Relaxed structures: P-1 HfZrO4(101) [baddeleyite (-101)] on Pnma SrGd2O4(001)

2 cells of HfZrO4(101) on 2 of SrGd2O4(001), with [10-1] along [010]; the film is strained by +2.4% and −3.2% in the plane and +0.9% along its normal. The learned potential PET-MAD placed the film on the substrate, for up to three pairs of terminations. DFT then relaxed up to 6 Å on each side of the interface, with the rest of the substrate held and the rest of the film rigid, and the same atoms of each slab alone.

The interface (32 Gd, 20 Hf, 144 O, 16 Sr and 20 Zr atoms), relaxed in r2SCAN+rVV10:
232
Lattice="6.9009 0 0 0 10.0542 0 0 0 57.6" pbc="T T F"
O 0.864 5.298 7.115
O 4.314 5.298 7.115
O 2.588 2.175 7.744
O 6.039 2.175 7.744
Sr 0.863 7.497 7.874
Sr 4.314 7.497 7.874
Gd 2.589 4.376 8.04
Gd 6.039 4.376 8.04
Gd 0.863 0.983 8.24
Gd 4.314 0.983 8.24
O 2.588 9.358 8.336
O 6.038 9.358 8.336
O 2.588 6.479 9.358
O 6.039 6.479 9.358
O 0.862 3.813 9.725
O 4.312 3.813 9.725
O 0.863 0.709 10.375
O 4.313 0.709 10.375
Gd 0.862 5.779 10.806
Gd 4.313 5.779 10.806
Gd 2.588 9.222 10.761
Gd 6.038 9.222 10.761
Sr 2.587 2.591 11.141
Sr 6.037 2.591 11.141
O 0.863 7.955 11.569
O 4.313 7.955 11.569
O 2.588 5.135 12.007
O 6.038 5.135 12.007
O 2.588 0.107 12.804
O 6.038 0.107 12.804
O 0.863 2.873 13.249
O 4.313 2.873 13.249
Sr 2.588 7.541 13.61
Sr 6.038 7.541 13.61
Gd 0.863 0.748 14.052
Gd 4.313 0.748 14.052
Gd 2.588 4.195 14.074
Gd 6.038 4.195 14.074
O 0.863 5.755 14.449
O 4.313 5.755 14.449
O 0.863 8.743 15.184
O 4.313 8.743 15.184
O 2.588 1.311 15.616
O 6.038 1.311 15.616
O 2.588 4.299 16.351
O 6.038 4.299 16.351
Gd 0.863 5.859 16.726
Gd 4.313 5.859 16.726
Gd 2.588 9.307 16.748
Gd 6.038 9.307 16.748
Sr 0.863 2.513 17.19
Sr 4.313 2.513 17.19
O 2.588 7.181 17.551
O 6.038 7.181 17.551
O 0.863 9.947 17.997
O 4.313 9.947 17.997
O 0.863 4.92 18.794
O 4.313 4.92 18.794
O 2.588 2.154 19.239
O 6.038 2.154 19.239
Sr 0.863 7.54 19.6
Sr 4.313 7.54 19.6
Gd 2.588 4.28 20.042
Gd 6.038 4.28 20.042
Gd 0.863 0.832 20.064
Gd 4.313 0.832 20.064
O 2.588 9.326 20.439
O 6.038 9.326 20.439
O 2.588 6.338 21.174
O 6.038 6.338 21.174
O 0.863 3.716 21.607
O 4.313 3.716 21.607
O 0.863 0.728 22.341
O 4.313 0.728 22.341
Gd 0.863 5.775 22.738
Gd 4.313 5.775 22.738
Gd 2.588 9.222 22.717
Gd 6.038 9.222 22.717
Sr 2.588 2.514 23.181
Sr 6.038 2.514 23.181
O 0.863 7.9 23.541
O 4.313 7.9 23.541
O 2.588 5.135 23.987
O 6.038 5.135 23.987
O 2.517 0.061 24.811
O 6.031 10.031 24.875
O 0.884 2.865 25.235
O 4.328 2.878 25.193
Sr 6.056 7.528 25.491
Sr 2.613 7.643 25.598
Gd 2.641 4.227 26.02
Gd 0.833 0.802 26.146
Gd 4.256 0.773 26.074
Gd 6.085 4.195 26.073
O 0.914 5.844 26.286
O 4.381 5.801 26.339
O 4.205 8.684 27.363
O 2.562 1.281 27.533
O 5.908 1.43 27.477
O 0.926 8.572 27.476
O 2.681 4.552 28.263
O 6.261 4.564 28.339
Gd 1.024 6.238 28.456
Gd 4.366 6.138 28.583
Gd 5.942 9.257 28.669
Gd 2.504 9.639 29.185
Sr 4.623 2.83 29.28
Sr 1.14 2.898 29.357
O 6.187 7.113 29.549
O 0.415 0.554 29.671
O 2.714 7.207 29.75
O 2.903 1.637 30.164
O 4.761 9.944 30.417
O 4.417 5.127 30.616
O 1.348 4.768 31.235
Zr 6.225 5.999 31.436
Zr 6.412 0.651 31.513
Zr 2.87 6.216 31.696
O 1.645 9.641 31.67
O 0.95 2.144 31.88
Zr 2.912 1.155 32.048
O 0.946 7.124 31.967
O 4.913 2.041 32.137
O 4.793 7.132 32.243
O 6.13 4.521 32.83
O 6.194 9.412 32.953
Hf 1.169 3.729 33.193
O 3.212 4.742 33.33
Hf 1.257 8.602 33.407
O 3.387 9.774 33.596
O 2.809 7.276 33.749
O 2.789 2.334 33.779
Hf 4.804 3.292 33.831
Hf 4.783 8.273 33.956
O 6.716 2.527 34.324
O 6.701 7.483 34.42
O 1.111 0.008 34.823
O 1.067 4.983 34.82
Zr 2.974 5.737 35.325
Zr 3.043 0.763 35.418
O 5.025 4.708 35.477
O 5.091 9.741 35.571
O 4.592 2.186 35.69
O 4.532 7.178 35.749
Zr 6.627 1.148 35.846
Zr 6.596 6.13 35.893
O 1.644 1.856 36.445
O 1.644 6.883 36.445
O 2.873 4.371 36.83
O 2.873 9.398 36.83
Hf 4.82 3.633 37.357
Hf 4.82 8.66 37.357
O 6.887 4.669 37.526
O 6.887 9.696 37.526
O 6.341 2.216 37.727
O 6.341 7.244 37.727
Hf 1.503 3.249 37.894
Hf 1.503 8.276 37.894
O 3.449 2.509 38.417
O 3.449 7.536 38.417
O 4.679 0.002 38.801
O 4.679 5.029 38.801
Zr 6.613 0.722 39.373
Zr 6.613 5.749 39.373
O 1.768 4.704 39.537
O 1.768 9.731 39.537
O 1.248 2.165 39.718
O 1.248 7.192 39.718
Zr 3.301 1.123 39.883
Zr 3.301 6.15 39.883
O 5.234 1.843 40.45
O 5.234 6.87 40.45
O 6.463 4.358 40.834
O 6.463 9.385 40.834
Hf 1.509 3.621 41.361
Hf 1.509 8.648 41.361
O 3.576 4.657 41.53
O 3.576 9.684 41.53
O 3.03 2.204 41.731
O 3.03 7.231 41.731
Hf 5.093 3.237 41.899
Hf 5.093 8.264 41.899
O 0.138 2.496 42.422
O 0.138 7.524 42.422
O 1.368 5.016 42.806
O 1.368 10.043 42.806
Zr 3.302 0.71 43.378
Zr 3.302 5.737 43.378
O 5.359 4.691 43.542
O 5.359 9.718 43.542
O 4.838 2.152 43.723
O 4.838 7.18 43.723
Zr 6.891 1.11 43.887
Zr 6.891 6.138 43.887
O 1.923 1.831 44.454
O 1.923 6.858 44.454
O 3.153 4.346 44.839
O 3.153 9.373 44.839
Hf 5.077 3.591 45.398
Hf 5.077 8.618 45.398
O 0.264 4.643 45.526
O 0.264 9.67 45.526
O 6.648 2.199 45.721
O 6.648 7.226 45.721
Hf 1.821 3.224 45.907
Hf 1.821 8.252 45.907
O 3.706 2.437 46.423
O 3.706 7.464 46.423
O 4.996 4.932 46.916
O 4.996 9.959 46.916
Zr 0.027 0.713 47.32
Zr 0.027 5.74 47.32
O 2.014 4.705 47.541
O 2.014 9.732 47.541
O 1.522 2.193 47.815
O 1.522 7.22 47.815
Zr 3.592 1.051 48.035
Zr 3.592 6.078 48.035
O 5.568 1.997 48.304
O 5.568 7.024 48.304
O 6.779 4.615 48.972
O 6.779 9.642 48.972
Hf 1.832 3.498 49.372
Hf 1.832 8.525 49.372
O 3.764 4.618 49.558
O 3.764 9.646 49.558
O 3.384 2.216 49.718
Hf 5.439 3.304 49.706
O 3.384 7.243 49.718
Hf 5.439 8.331 49.706
O 0.327 2.837 50.567
O 0.327 7.864 50.567

The strained slab of P-1 HfZrO4(101) [baddeleyite (-101)] alone (20 Hf, 80 O and 20 Zr atoms), relaxed in r2SCAN+rVV10:
120
Lattice="6.9009 0 0 0 10.0542 0 0 0 33.6" pbc="T T F"
O 4.507 0.324 6.859
O 4.507 5.351 6.859
Zr 6.308 0.778 7.733
Zr 6.309 5.806 7.734
O 1.428 4.742 7.751
O 1.428 9.769 7.751
O 1.063 2.137 7.884
O 1.062 7.165 7.884
Zr 3.008 0.992 8.057
Zr 3.008 6.019 8.057
O 4.944 2.084 8.494
O 4.944 7.111 8.494
O 6.148 4.488 9.144
O 6.148 9.515 9.144
Hf 1.233 3.554 9.414
Hf 1.233 8.582 9.414
O 3.319 4.68 9.625
O 3.319 9.707 9.625
O 2.804 2.207 9.914
O 2.804 7.234 9.914
Hf 4.799 3.22 10.123
Hf 4.799 8.247 10.122
O 6.741 2.41 10.508
O 6.741 7.437 10.508
O 1.122 4.927 11.001
O 1.121 9.954 11.001
Zr 3.006 0.685 11.552
Zr 3.006 5.712 11.552
O 5.071 4.673 11.727
O 5.071 9.7 11.727
O 4.579 2.121 11.905
O 4.579 7.148 11.905
Zr 6.645 1.063 12.035
Zr 6.645 6.09 12.035
O 1.663 1.805 12.627
O 1.663 6.832 12.627
O 2.893 4.32 13.011
O 2.893 9.347 13.011
Hf 4.839 3.582 13.539
Hf 4.839 8.609 13.539
O 0.006 4.618 13.708
O 0.006 9.645 13.708
O 6.361 2.166 13.908
O 6.361 7.193 13.908
Hf 1.522 3.198 14.076
Hf 1.522 8.225 14.076
O 3.468 2.458 14.599
O 3.468 7.485 14.599
O 4.699 4.978 14.983
O 4.699 10.005 14.983
Zr 6.633 0.671 15.555
Zr 6.633 5.698 15.555
O 1.788 4.653 15.719
O 1.788 9.68 15.719
O 1.267 2.114 15.9
O 1.267 7.141 15.9
Zr 3.321 1.072 16.065
Zr 3.321 6.099 16.065
O 5.253 1.792 16.632
O 5.253 6.819 16.632
O 6.483 4.307 17.016
O 6.483 9.334 17.016
Hf 1.528 3.57 17.543
Hf 1.528 8.597 17.543
O 3.596 4.606 17.712
O 3.596 9.633 17.712
O 3.05 2.153 17.913
O 3.05 7.18 17.913
Hf 5.112 3.186 18.08
Hf 5.112 8.213 18.08
O 0.158 2.445 18.603
O 0.158 7.473 18.603
O 1.388 4.965 18.987
O 1.388 9.992 18.987
Zr 3.322 0.658 19.56
Zr 3.322 5.686 19.56
O 5.378 4.64 19.723
O 5.378 9.667 19.723
O 4.857 2.102 19.905
O 4.857 7.129 19.905
Zr 0.01 1.059 20.069
Zr 0.01 6.087 20.069
O 1.942 1.78 20.636
O 1.942 6.807 20.636
O 3.172 4.295 21.02
O 3.172 9.322 21.02
Hf 5.097 3.54 21.58
Hf 5.097 8.567 21.58
O 0.284 4.592 21.707
O 0.284 9.619 21.707
O 6.668 2.148 21.903
O 6.668 7.175 21.903
Hf 1.84 3.173 22.089
Hf 1.84 8.2 22.089
O 3.726 2.386 22.605
O 3.726 7.413 22.605
O 5.015 4.881 23.097
O 5.015 9.908 23.097
Zr 0.047 0.662 23.502
Zr 0.047 5.689 23.502
O 2.034 4.654 23.723
O 2.034 9.681 23.723
O 1.542 2.142 23.997
O 1.542 7.169 23.997
Zr 3.611 1 24.217
Zr 3.611 6.027 24.217
O 5.588 1.946 24.486
O 5.588 6.973 24.486
O 6.799 4.564 25.153
O 6.799 9.591 25.153
Hf 1.852 3.447 25.553
Hf 1.852 8.474 25.553
O 3.783 4.567 25.74
O 3.783 9.595 25.74
O 3.403 2.165 25.899
Hf 5.459 3.252 25.888
O 3.403 7.192 25.899
Hf 5.459 8.28 25.888
O 0.346 2.786 26.748
O 0.346 7.813 26.748

The interface (32 Gd, 20 Hf, 144 O, 16 Sr and 20 Zr atoms), relaxed in r2SCAN+rVV10:
232
Lattice="6.9009 0 0 0 10.0542 0 0 0 57.6" pbc="T T F"
O 0.864 5.298 6.947
O 4.314 5.298 6.947
O 2.588 2.175 7.576
O 6.039 2.175 7.576
Sr 0.863 7.497 7.707
Sr 4.314 7.497 7.707
Gd 2.589 4.376 7.872
Gd 6.039 4.376 7.872
Gd 0.863 0.983 8.072
Gd 4.314 0.983 8.072
O 2.588 9.358 8.168
O 6.038 9.358 8.168
O 2.588 6.479 9.19
O 6.039 6.479 9.19
O 0.862 3.813 9.557
O 4.312 3.813 9.557
O 0.863 0.709 10.207
O 4.313 0.709 10.207
Gd 0.862 5.779 10.638
Gd 4.313 5.779 10.638
Gd 2.588 9.222 10.593
Gd 6.038 9.222 10.593
Sr 2.587 2.591 10.973
Sr 6.037 2.591 10.973
O 0.863 7.955 11.401
O 4.313 7.955 11.401
O 2.588 5.135 11.839
O 6.038 5.135 11.839
O 2.588 0.107 12.636
O 6.038 0.107 12.636
O 0.863 2.873 13.081
O 4.313 2.873 13.081
Sr 2.588 7.541 13.442
Sr 6.038 7.541 13.442
Gd 0.863 0.748 13.884
Gd 4.313 0.748 13.884
Gd 2.588 4.195 13.906
Gd 6.038 4.195 13.906
O 0.863 5.755 14.281
O 4.313 5.755 14.281
O 0.863 8.743 15.016
O 4.313 8.743 15.016
O 2.588 1.311 15.449
O 6.038 1.311 15.449
O 2.588 4.299 16.183
O 6.038 4.299 16.183
Gd 0.863 5.859 16.559
Gd 4.313 5.859 16.559
Gd 2.588 9.307 16.58
Gd 6.038 9.307 16.58
Sr 0.863 2.513 17.023
Sr 4.313 2.513 17.023
O 2.588 7.181 17.383
O 6.038 7.181 17.383
O 0.863 9.947 17.829
O 4.313 9.947 17.829
O 0.863 4.92 18.626
O 4.313 4.92 18.626
O 2.588 2.154 19.072
O 6.038 2.154 19.072
Sr 0.863 7.54 19.432
Sr 4.313 7.54 19.432
Gd 0.863 0.832 19.896
Gd 4.313 0.832 19.896
Gd 2.588 4.28 19.875
Gd 6.038 4.28 19.875
O 2.588 9.326 20.272
O 6.038 9.326 20.272
O 2.588 6.338 21.006
O 6.038 6.338 21.006
O 0.863 3.716 21.439
O 4.313 3.716 21.439
O 0.863 0.728 22.173
O 4.313 0.728 22.173
Gd 2.588 9.222 22.549
Gd 6.038 9.222 22.549
Gd 0.863 5.775 22.57
Gd 4.313 5.775 22.57
Sr 2.588 2.514 23.013
Sr 6.038 2.514 23.013
O 0.863 7.9 23.374
O 4.313 7.9 23.374
O 2.588 5.135 23.819
O 6.038 5.135 23.819
O 2.577 0.13 24.594
O 6.02 0.118 24.599
O 0.867 2.884 25.015
O 4.333 2.899 25.048
Sr 2.612 7.544 25.419
Sr 6.028 7.57 25.544
Gd 0.839 0.751 25.836
Gd 4.3 0.764 25.828
Gd 2.606 4.163 25.867
Gd 6.064 4.191 25.852
O 0.914 5.802 26.17
O 4.32 5.699 26.292
O 0.864 8.829 26.997
O 4.26 8.882 26.994
O 6.033 1.304 27.442
O 2.552 1.373 27.363
O 6.268 4.208 28.127
O 2.537 4.225 28.186
Gd 0.925 5.935 28.326
Gd 2.529 9.286 28.483
Gd 4.358 5.806 28.556
O 6.053 7.139 28.594
Gd 5.895 9.289 28.661
Sr 4.347 2.571 28.838
Sr 0.931 2.44 28.917
O 2.67 7.151 28.879
O 0.809 0.072 29.712
O 4.075 0.405 29.817
O 4.649 4.444 30.393
O 5.714 8.851 31.04
Hf 0.622 9.769 31.665
Hf 4.244 9.975 31.745
O 2.571 8.778 31.76
O 2.085 1.164 31.894
O 2.364 6.196 31.869
O 2.369 3.737 31.953
Hf 4.008 4.945 32.109
O 5.999 1.02 32.286
O 5.926 5.908 32.352
Hf 0.812 5.047 32.5
O 0.443 8.3 33.132
O 0.249 3.31 33.162
Zr 2.45 7.654 33.429
Zr 2.32 2.335 33.475
O 4.395 3.559 33.659
O 4.423 8.615 33.663
O 3.923 1.029 33.906
O 3.906 6.146 34.009
Zr 5.87 7.184 34.045
Zr 5.857 2.035 34.068
O 0.951 6.046 34.252
O 0.879 1.173 34.483
O 2.198 3.803 35.04
O 2.201 8.8 35.099
Hf 4.126 4.603 35.517
Hf 4.119 9.637 35.527
O 6.18 3.543 35.729
O 6.197 8.571 35.704
O 5.662 0.966 35.937
O 5.769 6.014 35.855
Hf 0.84 4.925 36.079
Hf 0.823 9.989 36.07
O 2.763 0.697 36.596
O 2.763 5.724 36.596
O 3.993 3.204 36.98
O 3.993 8.231 36.98
Zr 5.927 2.483 37.553
Zr 5.927 7.511 37.553
O 1.083 3.529 37.716
O 1.083 8.556 37.716
O 0.562 1.04 37.898
O 0.562 6.068 37.898
Zr 2.615 2.083 38.062
Zr 2.615 7.11 38.062
O 4.548 1.362 38.629
O 4.548 6.389 38.629
O 5.778 3.874 39.013
O 5.778 8.901 39.013
Hf 0.823 4.612 39.541
Hf 0.823 9.639 39.541
O 2.89 3.575 39.71
O 2.89 8.603 39.71
O 2.345 1.001 39.91
O 2.345 6.028 39.91
Hf 4.407 4.996 40.078
Hf 4.407 10.023 40.078
O 6.353 0.709 40.601
O 6.353 5.736 40.601
O 0.682 3.216 40.985
O 0.682 8.243 40.985
Zr 2.616 2.496 41.557
Zr 2.616 7.523 41.557
O 4.673 3.541 41.721
O 4.673 8.568 41.721
O 4.152 1.053 41.902
O 4.152 6.08 41.902
Zr 6.205 2.095 42.066
Zr 6.205 7.122 42.066
O 1.237 1.374 42.633
O 1.237 6.402 42.633
O 2.467 3.887 43.018
O 2.467 8.914 43.018
Hf 4.413 4.624 43.545
Hf 4.413 9.651 43.545
O 6.481 3.588 43.714
O 6.481 8.615 43.714
O 5.935 1.014 43.914
O 5.935 6.041 43.914
Hf 1.096 5.008 44.082
Hf 1.096 10.035 44.082
O 3.042 0.721 44.605
O 3.042 5.748 44.605
O 4.273 3.228 44.989
O 4.273 8.256 44.989
Zr 6.191 2.491 45.59
Zr 6.191 7.518 45.59
O 1.358 3.552 45.722
O 1.358 8.579 45.722
O 0.867 1.073 45.894
O 0.867 6.101 45.894
Zr 2.927 2.112 46.066
Zr 2.927 7.139 46.066
O 4.808 1.329 46.624
O 4.808 6.357 46.624
O 6.097 3.843 47.114
O 6.097 8.87 47.114
Hf 1.136 4.65 47.504
Hf 1.136 9.677 47.504
O 3.129 3.637 47.709
O 3.129 8.664 47.709
O 2.613 1.088 47.997
O 2.613 6.115 47.997
Hf 4.698 4.981 48.212
Hf 4.698 10.008 48.212
O 6.68 0.887 48.48
O 6.68 5.914 48.48
O 0.997 3.523 49.145
O 0.997 8.55 49.145
Zr 2.933 2.415 49.561
Zr 2.933 7.442 49.561
O 4.878 3.549 49.736
O 4.878 8.576 49.736
O 4.494 1.126 49.888
Zr 6.539 2.209 49.884
O 4.494 6.153 49.888
Zr 6.539 7.236 49.884
O 1.435 1.741 50.765
O 1.435 6.768 50.765

The strained slab of P-1 HfZrO4(101) [baddeleyite (-101)] alone (20 Hf, 80 O and 20 Zr atoms), relaxed in r2SCAN+rVV10:
120
Lattice="6.9009 0 0 0 10.0542 0 0 0 33.6" pbc="T T F"
O 5.612 4.175 6.863
O 5.612 9.2 6.863
O 2.534 3.58 7.711
Hf 0.502 4.64 7.714
O 2.535 8.607 7.711
Hf 0.502 9.667 7.714
O 2.163 0.953 7.87
O 2.163 5.981 7.87
Hf 4.112 4.841 8.055
Hf 4.112 9.868 8.055
O 6.06 0.918 8.464
O 6.06 5.946 8.464
O 0.355 3.343 9.123
O 0.355 8.37 9.123
Zr 2.335 2.397 9.388
Zr 2.335 7.424 9.388
O 4.404 3.528 9.605
O 4.405 8.555 9.605
O 3.918 1.018 9.883
O 3.918 6.046 9.883
Zr 5.907 2.051 10.107
Zr 5.907 7.078 10.107
O 0.939 1.241 10.507
O 0.939 6.268 10.507
O 2.221 3.78 11
O 2.221 8.807 11
Hf 4.105 4.566 11.517
Hf 4.105 9.593 11.517
O 6.188 3.54 11.699
O 6.188 8.567 11.699
O 5.669 0.952 11.9
O 5.669 5.979 11.9
Hf 0.853 4.932 12.026
Hf 0.853 9.959 12.026
O 2.779 0.665 12.58
O 2.779 5.692 12.58
O 4.009 3.172 12.964
O 4.009 8.199 12.964
Zr 5.943 2.452 13.536
Zr 5.943 7.479 13.536
O 1.098 3.497 13.7
O 1.098 8.524 13.7
O 0.578 1.009 13.881
O 0.578 6.036 13.881
Zr 2.631 2.051 14.045
Zr 2.631 7.078 14.045
O 4.564 1.331 14.612
O 4.564 6.358 14.612
O 5.793 3.843 14.997
O 5.793 8.87 14.997
Hf 0.839 4.58 15.524
Hf 0.839 9.607 15.524
O 2.906 3.544 15.693
O 2.906 8.571 15.693
O 2.36 0.97 15.893
O 2.36 5.997 15.893
Hf 4.423 4.964 16.061
Hf 4.423 9.991 16.061
O 6.369 0.677 16.584
O 6.369 5.705 16.584
O 0.698 3.185 16.968
O 0.698 8.212 16.968
Zr 2.632 2.464 17.54
Zr 2.632 7.491 17.54
O 4.689 3.51 17.704
O 4.689 8.537 17.704
O 4.168 1.021 17.886
O 4.168 6.048 17.886
Zr 6.221 2.063 18.05
Zr 6.221 7.091 18.05
O 1.253 1.343 18.617
O 1.253 6.37 18.617
O 2.483 3.855 19.001
O 2.483 8.882 19.001
Hf 4.429 4.593 19.528
Hf 4.429 9.62 19.528
O 6.496 3.556 19.697
O 6.496 8.584 19.697
O 5.95 0.982 19.898
O 5.95 6.009 19.898
Hf 1.112 4.976 20.066
Hf 1.112 10.004 20.066
O 3.058 0.69 20.589
O 3.058 5.717 20.589
O 4.288 3.197 20.972
O 4.288 8.224 20.972
Zr 6.207 2.459 21.573
Zr 6.207 7.486 21.573
O 1.374 3.52 21.705
O 1.374 8.547 21.705
O 0.882 1.042 21.877
O 0.882 6.069 21.877
Zr 2.942 2.08 22.05
Zr 2.942 7.107 22.05
O 4.823 1.298 22.607
O 4.823 6.325 22.607
O 6.113 3.811 23.098
O 6.113 8.838 23.098
Hf 1.152 4.618 23.487
Hf 1.152 9.645 23.487
O 3.144 3.605 23.692
O 3.144 8.633 23.692
O 2.629 1.057 23.98
O 2.629 6.084 23.98
Hf 4.714 4.949 24.196
Hf 4.714 9.976 24.196
O 6.696 0.855 24.463
O 6.696 5.882 24.463
O 1.013 3.491 25.129
O 1.013 8.519 25.129
Zr 2.949 2.383 25.544
Zr 2.949 7.41 25.544
O 4.893 3.518 25.72
O 4.893 8.545 25.72
O 4.51 1.095 25.871
Zr 6.554 2.177 25.867
O 4.51 6.122 25.871
Zr 6.554 7.205 25.867
O 1.45 1.709 26.748
O 1.45 6.736 26.748
